Relaxed crystal structures

GaVO4 (C2/m), relaxed in r2SCANh:
{"group": "C2/m", "cell": {"a": 11.971, "b": 3.604, "c": 6.538, "beta": 107.54}, "sites": [["V", "4i", 0.0998, 0, 0.7363], ["Ga", "4i", 0.1995, 0, 0.3081], ["O", "4i", 0.1368, 0, -0.0023], ["O", "4i", 0.2555, 0, 0.6513], ["O", "4i", 0.0482, 0, 0.3474], ["O", "4i", 0.3711, 0, 0.3038]]}

FeVO4 (C2/m), relaxed in r2SCAN+U:
{"group": "C2/m", "cell": {"a": 12.086, "b": 3.673, "c": 6.598, "beta": 107.2}, "sites": [["V", "4i", 0.0994, 0, 0.7318], ["Fe", "4i", 0.2014, 0, 0.3041], ["O", "4i", 0.1364, 0, -0.0069], ["O", "4i", 0.2518, 0, 0.6487], ["O", "4i", 0.0478, 0, 0.3492], ["O", "4i", 0.3729, 0, 0.3042]]}

Ta9VO25 (I-4), relaxed in r2SCAN+U:
{"group": "I-4", "cell": {"a": 15.735, "c": 3.828}, "sites": [["V", "2c", 0, 0.5, 0.25], ["Ta", "2a", 0, 0, 0], ["Ta", "8g", 0.2201, 0.1033, 0.0017], ["Ta", "8g", 0.1184, 0.3236, -0.003], ["O", "2b", 0, 0, 0.5], ["O", "8g", 0.1157, 0.052, 0], ["O", "8g", 0.1767, 0.2167, 0.0064], ["O", "8g", 0.0114, 0.2789, -0.0045], ["O", "8g", 0.0725, 0.4437, 0.0114], ["O", "8g", 0.2476, 0.3872, 0.0025], ["O", "8g", 0.3525, 0.1585, 0.0023]]}

Ga2AlV3O12 (C2/m), relaxed in r2SCAN+U:
{"group": "C2/m", "cell": {"a": 11.882, "b": 10.853, "c": 6.495, "beta": 107.64}, "sites": [["V", "4i", 0.0993, 0, 0.7428], ["V", "8j", 0.1009, 0.3342, 0.7332], ["Al", "4i", 0.2033, 0, 0.3144], ["Ga", "8j", 0.2004, 0.3333, 0.3084], ["O", "4i", 0.1418, 0, 0.0085], ["O", "8j", 0.1358, 0.3377, -0.0022], ["O", "4i", 0.253, 0, 0.6391], ["O", "8j", 0.26, 0.3346, 0.6558], ["O", "4i", 0.0502, 0, 0.3379], ["O", "8j", 0.0496, 0.3357, 0.3535], ["O", "4i", 0.3652, 0, 0.3082], ["O", "8j", 0.3715, 0.3333, 0.3005]]}

FeAlV2O8 (P-1), relaxed in r2SCAN+U:
{"group": "P-1", "cell": {"a": 6.203, "b": 7.291, "c": 6.501, "alpha": 90.08, "beta": 106.82, "gamma": 72.94}, "sites": [["V", "2i", 0.2001, 0.9513, 0.7435], ["V", "2i", 0.2023, 0.4472, 0.7293], ["Al", "2i", 0.4107, 0.8989, 0.3168], ["Fe", "2i", 0.4021, 0.3986, 0.3052], ["O", "2i", 0.2871, 0.9326, 0.0094], ["O", "2i", 0.2679, 0.4285, 0.9934], ["O", "2i", 0.5104, 0.8775, 0.6412], ["O", "2i", 0.5152, 0.3647, 0.6554], ["O", "2i", 0.1001, 0.9721, 0.3363], ["O", "2i", 0.0986, 0.4804, 0.3575], ["O", "2i", 0.7368, 0.8185, 0.3055], ["O", "2i", 0.7444, 0.3119, 0.2995]]}

FeAl2V3O12 (C2/m), relaxed in r2SCAN+U:
{"group": "C2/m", "cell": {"a": 11.788, "b": 10.888, "c": 6.464, "beta": 107.57}, "sites": [["V", "4i", 0.102, 0, 0.7284], ["V", "8j", 0.1006, 0.3318, 0.7423], ["Fe", "4i", 0.2016, 0, 0.305], ["Al", "8j", 0.2047, 0.3342, 0.317], ["O", "4i", 0.1337, 0, -0.006], ["O", "8j", 0.1425, 0.3291, 0.0089], ["O", "4i", 0.2648, 0, 0.6595], ["O", "8j", 0.2545, 0.3301, 0.6415], ["O", "4i", 0.0496, 0, 0.358], ["O", "8j", 0.0502, 0.3299, 0.3397], ["O", "4i", 0.374, 0, 0.2965], ["O", "8j", 0.3662, 0.3341, 0.3049]]}

Al2CrV3O12 (C2/m), relaxed in r2SCAN+U:
{"group": "C2/m", "cell": {"a": 11.729, "b": 10.949, "c": 6.382, "beta": 107.74}, "sites": [["V", "4i", 0.101, 0, 0.7312], ["V", "8j", 0.1013, 0.3312, 0.7376], ["Cr", "4i", 0.2069, 0, 0.3146], ["Al", "8j", 0.2048, 0.3341, 0.3167], ["O", "4i", 0.1406, 0, 0.0011], ["O", "8j", 0.1419, 0.3324, 0.0081], ["O", "4i", 0.2645, 0, 0.6489], ["O", "8j", 0.2578, 0.3294, 0.6453], ["O", "4i", 0.0508, 0, 0.3525], ["O", "8j", 0.051, 0.3311, 0.3448], ["O", "4i", 0.3715, 0, 0.3039], ["O", "8j", 0.3665, 0.3337, 0.3041]]}
